Relaxed point defects in Sm3Cu3Sb4 (I-43d)

Each is one defect in a periodic cell, named by the atoms that it adds and removes. Nearby atoms may have rearranged, and its site needn't be the most stable one. Unless it was free, the lattice is the bulk crystal's, which may come from another functional.

One interstitial Cu atom (Cu19Sb24Sm18, charge +1), loosely relaxed in r2SCAN:
61
Lattice="0 0 -9.661 0 9.661 0 14.4915 4.8305 -4.8305" pbc="T T T"
Sb 13.701 8.898 -13.739
Sm 14.469 12.064 -13.323
Sb 11.263 12.818 -12.863
Cu 13.275 4.785 -12.075
Sm 8.452 4.901 -12.11
Sm 10.998 9.648 -11.95
Sb 11.333 6.478 -11.333
Sb 7.996 8.041 -11.334
Sm 4.81 7.253 -10.876
Cu 9.65 12.095 -10.874
Sb 5.587 4.059 -10.433
Sb 4.065 10.429 -10.429
Sb 13.764 10.438 -10.434
Sm 2.407 3.614 -9.667
Cu 7.218 6.046 -9.682
Cu 2.419 8.466 -9.67
Sm 12.068 13.28 -9.678
Cu 12.139 8.448 -9.622
Sm 7.23 10.835 -9.61
Sb 8.863 4.097 -8.954
Sb 0.751 0.754 -8.896
Sb 10.41 10.443 -8.895
Sm 9.635 7.252 -8.581
Cu 4.84 2.409 -8.443
Sb 3.154 6.482 -8.043
Sb 12.866 6.479 -8.029
Sb 6.464 8.014 -8.028
Cu 1.202 4.832 -7.276
Sm 5.998 4.831 -7.259
Cu 10.865 4.917 -7.323
Sm 3.581 9.67 -7.265
Sm 13.376 9.693 -7.272
Cu 8.484 9.637 -7.139
Sb 3.162 3.179 -6.488
Sb 6.485 11.295 -6.462
Sb 12.81 12.838 -6.503
Sm 9.649 12.235 -6.219
Sm 0.007 2.405 -6.065
Cu 4.773 7.247 -6.078
Cu 14.483 7.251 -6.027
Sb 10.647 8.676 -5.818
Sb 8.892 5.634 -5.609
Sb 0.759 8.897 -5.608
Cu 7.246 3.646 -4.862
Cu 11.982 10.845 -4.86
Cu 2.405 1.215 -4.826
Sm 12.101 5.928 -4.824
Sm 2.401 6.037 -4.841
Sm 7.109 8.319 -4.843
Cu 9.291 10.068 -4.482
Sb 5.55 5.584 -4.093
Sb 4.021 8.904 -4.07
Sm 4.78 2.428 -3.655
Cu 9.696 7.344 -3.66
Cu 0.02 7.274 -3.635
Sb 1.631 3.177 -3.175
Sb 7.873 11.442 -3.071
Cu 3.611 4.823 -2.412
Sm 1.181 9.665 -2.414
Cu 6.004 9.672 -2.428
Sb 1.663 6.492 -1.662
